Relaxed structures: Pm-3m LaAlO3(110) on P63/mmc WS2(0001)

4 cells of LaAlO3(110) on 10 of WS2(0001), with [1-10] along [1-100]; the film is strained by +4.9% and +2.8% in the plane and −1.7% along its normal. The learned potential PET-MAD placed the film on the substrate, for up to three pairs of terminations. DFT then relaxed up to 6 Å on each side of the interface, with the rest of the substrate held and the rest of the film rigid, and the same atoms of each slab alone.

The interface (28 Al, 28 La, 84 O, 80 S and 40 W atoms), relaxed in r2SCAN+rVV10:
260
Lattice="0 5.4861 0 -15.837 0 0 0 0 56" pbc="T T F"
S -14.252 0.913 7.097
S -11.085 0.913 7.097
S -7.917 0.913 7.097
S -4.75 0.913 7.097
S -1.582 0.913 7.097
S -12.668 3.656 7.097
S -9.501 3.656 7.097
S -6.334 3.656 7.097
S -3.166 3.656 7.097
S 0.001 3.656 7.097
W -12.67 1.827 8.659
W -9.503 1.827 8.659
W -6.335 1.827 8.659
W -3.168 1.827 8.659
W -0.001 1.827 8.659
W -14.254 4.57 8.659
W -11.086 4.57 8.659
W -7.919 4.57 8.659
W -4.752 4.57 8.659
W -1.584 4.57 8.659
S -14.253 0.914 10.221
S -11.086 0.914 10.221
S -7.918 0.914 10.221
S -4.751 0.914 10.221
S -1.584 0.914 10.221
S -12.669 3.657 10.221
S -9.502 3.657 10.221
S -6.335 3.657 10.221
S -3.167 3.657 10.221
S 0 3.657 10.221
S -12.67 1.829 13.274
S -9.502 1.829 13.274
S -6.335 1.829 13.274
S -3.167 1.829 13.274
S 0 1.829 13.274
S -14.253 4.572 13.274
S -11.086 4.572 13.274
S -7.918 4.572 13.274
S -4.751 4.572 13.274
S -1.584 4.572 13.274
W -14.253 0.914 14.836
W -11.086 0.914 14.836
W -7.918 0.914 14.836
W -4.751 0.914 14.836
W -1.584 0.914 14.836
W -12.67 3.657 14.836
W -9.502 3.657 14.836
W -6.335 3.657 14.836
W -3.167 3.657 14.836
W 0 3.657 14.836
S -12.67 1.829 16.398
S -9.502 1.829 16.398
S -6.335 1.829 16.398
S -3.167 1.829 16.398
S 0 1.829 16.398
S -14.253 4.572 16.398
S -11.086 4.572 16.398
S -7.918 4.572 16.398
S -4.751 4.572 16.398
S -1.584 4.572 16.398
S -14.253 0.914 19.484
S -11.086 0.914 19.484
S -7.918 0.914 19.484
S -4.751 0.914 19.484
S -1.584 0.914 19.484
S -12.67 3.657 19.484
S -9.502 3.657 19.484
S -6.335 3.657 19.484
S -3.167 3.657 19.484
S 0 3.657 19.484
W -12.67 1.829 21.046
W -9.502 1.829 21.046
W -6.335 1.829 21.046
W -3.167 1.829 21.046
W 0 1.829 21.046
W -14.253 4.572 21.046
W -11.086 4.572 21.046
W -7.918 4.572 21.046
W -4.751 4.572 21.046
W -1.584 4.572 21.046
S -14.253 0.914 22.607
S -11.086 0.914 22.607
S -7.918 0.914 22.607
S -4.751 0.914 22.607
S -1.584 0.914 22.607
S -12.67 3.657 22.607
S -9.502 3.657 22.607
S -6.335 3.657 22.607
S -3.167 3.657 22.607
S 0 3.657 22.607
S -12.672 1.842 25.665
S -9.498 1.84 25.663
S -6.33 1.861 25.69
S -3.166 1.875 25.707
S -0.002 1.863 25.693
S -14.26 4.585 25.678
S -11.085 4.567 25.663
S -7.91 4.582 25.675
S -4.745 4.606 25.696
S -1.587 4.607 25.697
W -14.246 0.927 27.231
W -11.084 0.91 27.211
W -7.923 0.924 27.228
W -12.669 3.669 27.239
W -9.501 3.667 27.238
W -4.754 0.948 27.255
W -1.579 0.949 27.256
W -6.333 3.691 27.26
W -3.166 3.707 27.275
W 0.001 3.694 27.262
S -15.811 1.85 28.814
S -12.649 1.825 28.787
S -9.518 1.823 28.785
S -6.36 1.847 28.811
S -3.168 1.862 28.827
S -14.239 4.598 28.807
S -11.084 4.578 28.798
S -7.93 4.595 28.806
S -4.759 4.624 28.821
S -1.575 4.626 28.822
O -13.105 3.342 31.296
O -9.152 3.349 31.294
O -5.178 3.282 31.305
O -1.239 3.276 31.306
La -15.091 2.304 32.16
La -11.127 2.323 32.15
La -7.163 2.31 32.157
La -3.208 2.267 32.182
O -15.111 4.943 32.31
O -7.144 4.94 32.316
O -11.13 4.962 32.341
O -3.207 4.981 32.28
Al -13.113 4.786 32.384
Al -9.144 4.788 32.385
Al -5.175 4.765 32.373
Al -1.241 4.763 32.371
O -5.187 0.938 33.298
O -1.23 0.936 33.302
O -13.129 0.964 33.262
O -9.128 0.966 33.258
O -13.121 3.721 33.827
O -9.138 3.722 33.828
O -5.158 3.704 33.821
O -1.257 3.703 33.821
O -15.091 2.131 34.843
O -11.128 2.121 34.817
O -7.164 2.133 34.839
O -3.209 2.104 34.861
Al -13.111 2.167 34.854
Al -9.145 2.168 34.853
Al -5.186 2.161 34.863
Al -1.231 2.161 34.864
La -15.101 4.938 34.886
La -11.129 4.93 34.896
La -7.153 4.937 34.887
La -3.207 4.937 34.896
O -13.109 0.672 36.058
O -9.146 0.671 36.057
O -5.195 0.677 36.074
O -1.224 0.678 36.076
O -13.096 3.382 36.309
O -9.158 3.381 36.309
O -5.19 3.392 36.305
O -1.23 3.393 36.305
La -15.087 2.157 37.501
La -11.127 2.157 37.501
La -7.168 2.157 37.501
La -3.209 2.157 37.501
O -15.087 4.9 37.501
Al -13.107 4.9 37.501
O -11.127 4.9 37.501
Al -9.148 4.9 37.501
O -7.168 4.9 37.501
Al -5.189 4.9 37.501
O -3.209 4.9 37.501
Al -1.229 4.9 37.501
O -13.107 0.785 38.812
O -9.148 0.785 38.812
O -5.189 0.785 38.812
O -1.229 0.785 38.812
O -13.107 3.529 38.812
O -9.148 3.529 38.812
O -5.189 3.529 38.812
O -1.229 3.529 38.812
O -15.087 2.157 40.124
Al -13.107 2.157 40.124
O -11.127 2.157 40.124
Al -9.148 2.157 40.124
O -7.168 2.157 40.124
Al -5.189 2.157 40.124
O -3.209 2.157 40.124
Al -1.229 2.157 40.124
La -15.087 4.9 40.124
La -11.127 4.9 40.124
La -7.168 4.9 40.124
La -3.209 4.9 40.124
O -13.107 0.785 41.436
O -9.148 0.785 41.436
O -5.189 0.785 41.436
O -1.229 0.785 41.436
O -13.107 3.529 41.436
O -9.148 3.529 41.436
O -5.189 3.529 41.436
O -1.229 3.529 41.436
La -15.087 2.157 42.748
La -11.127 2.157 42.748
La -7.168 2.157 42.748
La -3.209 2.157 42.748
O -15.087 4.9 42.748
Al -13.107 4.9 42.748
O -11.127 4.9 42.748
Al -9.148 4.9 42.748
O -7.168 4.9 42.748
Al -5.189 4.9 42.748
O -3.209 4.9 42.748
Al -1.229 4.9 42.748
O -13.103 3.388 43.935
O -9.144 3.388 43.935
O -5.184 3.388 43.935
O -1.225 3.388 43.935
O -13.107 0.676 44.175
O -9.148 0.676 44.175
O -5.188 0.676 44.175
O -1.229 0.676 44.175
O -15.088 2.122 45.391
O -11.128 2.122 45.391
O -7.169 2.122 45.391
O -3.21 2.122 45.391
Al -13.106 2.162 45.385
Al -9.147 2.162 45.385
Al -5.188 2.162 45.385
Al -1.229 2.162 45.385
La -15.091 4.945 45.353
La -11.132 4.945 45.353
La -7.172 4.945 45.353
La -3.213 4.945 45.353
O -13.109 3.698 46.429
O -9.149 3.698 46.429
O -5.19 3.698 46.429
O -1.231 3.698 46.429
O -13.107 0.948 46.96
O -9.148 0.948 46.96
O -5.188 0.948 46.96
O -1.229 0.948 46.96
Al -13.106 4.782 47.869
Al -9.146 4.782 47.869
Al -5.187 4.782 47.869
Al -1.228 4.782 47.869
O -15.088 4.933 47.907
O -11.129 4.933 47.907
O -7.17 4.933 47.907
O -3.211 4.933 47.907
La -15.086 2.368 48.064
La -11.126 2.368 48.064
La -7.167 2.368 48.064
La -3.208 2.368 48.064
O -13.107 3.327 48.978
O -9.148 3.327 48.978
O -5.188 3.327 48.978
O -1.229 3.327 48.978

The strained slab of Pm-3m LaAlO3(110) alone (28 Al, 28 La and 84 O atoms), relaxed in r2SCAN+rVV10:
140
Lattice="0 5.4861 0 -15.837 0 0 0 0 30.72" pbc="T T F"
O -13.107 3.321 6.512
O -9.148 3.321 6.512
O -5.189 3.321 6.512
O -1.23 3.321 6.512
La -15.087 2.339 7.41
La -11.128 2.339 7.41
La -7.168 2.339 7.41
La -3.209 2.339 7.41
Al -13.107 4.775 7.608
Al -9.148 4.775 7.608
Al -5.189 4.775 7.608
Al -1.23 4.775 7.608
O -15.087 4.952 7.556
O -11.127 4.952 7.556
O -7.168 4.952 7.556
O -3.209 4.952 7.556
O -13.107 0.951 8.516
O -9.148 0.951 8.516
O -5.189 0.951 8.516
O -1.23 0.951 8.516
O -13.107 3.707 9.052
O -9.148 3.707 9.052
O -5.189 3.707 9.052
O -1.23 3.707 9.052
O -15.087 2.127 10.079
O -11.128 2.127 10.079
O -7.168 2.127 10.079
O -3.209 2.127 10.079
Al -13.107 2.166 10.095
Al -9.148 2.166 10.095
Al -5.189 2.166 10.095
Al -1.229 2.166 10.095
La -15.086 4.944 10.127
La -11.127 4.944 10.127
La -7.168 4.944 10.127
La -3.208 4.944 10.127
O -13.107 0.678 11.302
O -9.148 0.678 11.302
O -5.189 0.678 11.302
O -1.23 0.678 11.302
O -13.107 3.393 11.541
O -9.148 3.393 11.541
O -5.189 3.393 11.541
O -1.23 3.393 11.541
La -15.087 2.161 12.738
La -11.128 2.161 12.738
La -7.168 2.161 12.738
La -3.209 2.161 12.738
O -15.087 4.904 12.738
Al -13.107 4.904 12.738
O -11.128 4.904 12.738
Al -9.148 4.904 12.738
O -7.168 4.904 12.738
Al -5.189 4.904 12.738
O -3.209 4.904 12.738
Al -1.23 4.904 12.738
O -13.107 0.789 14.049
O -9.148 0.789 14.049
O -5.189 0.789 14.049
O -1.23 0.789 14.049
O -13.107 3.532 14.049
O -9.148 3.532 14.049
O -5.189 3.532 14.049
O -1.23 3.532 14.049
O -15.087 2.161 15.361
Al -13.107 2.161 15.361
O -11.128 2.161 15.361
Al -9.148 2.161 15.361
O -7.168 2.161 15.361
Al -5.189 2.161 15.361
O -3.209 2.161 15.361
Al -1.23 2.161 15.361
La -15.087 4.904 15.361
La -11.128 4.904 15.361
La -7.168 4.904 15.361
La -3.209 4.904 15.361
O -13.107 0.789 16.673
O -9.148 0.789 16.673
O -5.189 0.789 16.673
O -1.23 0.789 16.673
O -13.107 3.532 16.673
O -9.148 3.532 16.673
O -5.189 3.532 16.673
O -1.23 3.532 16.673
La -15.087 2.161 17.985
La -11.128 2.161 17.985
La -7.168 2.161 17.985
La -3.209 2.161 17.985
O -15.087 4.904 17.985
Al -13.107 4.904 17.985
O -11.128 4.904 17.985
Al -9.148 4.904 17.985
O -7.168 4.904 17.985
Al -5.189 4.904 17.985
O -3.209 4.904 17.985
Al -1.23 4.904 17.985
O -13.103 3.391 19.172
O -9.144 3.391 19.172
O -5.185 3.391 19.172
O -1.225 3.391 19.172
O -13.107 0.68 19.412
O -9.148 0.68 19.412
O -5.189 0.68 19.412
O -1.23 0.68 19.412
O -15.088 2.126 20.628
O -11.129 2.126 20.628
O -7.169 2.126 20.628
O -3.21 2.126 20.628
Al -13.107 2.165 20.622
Al -9.147 2.165 20.622
Al -5.188 2.165 20.622
Al -1.229 2.165 20.622
La -15.091 4.949 20.59
La -11.132 4.949 20.59
La -7.173 4.949 20.59
La -3.213 4.949 20.59
O -13.109 3.701 21.666
O -9.15 3.701 21.666
O -5.19 3.701 21.666
O -1.231 3.701 21.666
O -13.107 0.951 22.197
O -9.148 0.951 22.197
O -5.188 0.951 22.197
O -1.229 0.951 22.197
Al -13.106 4.786 23.106
Al -9.147 4.786 23.106
Al -5.187 4.786 23.106
Al -1.228 4.786 23.106
O -15.088 4.936 23.144
O -11.129 4.936 23.144
O -7.17 4.936 23.144
O -3.211 4.936 23.144
La -15.086 2.372 23.301
La -11.127 2.372 23.301
La -7.168 2.372 23.301
La -3.208 2.372 23.301
O -13.107 3.331 24.216
O -9.148 3.331 24.216
O -5.188 3.331 24.216
O -1.229 3.331 24.216
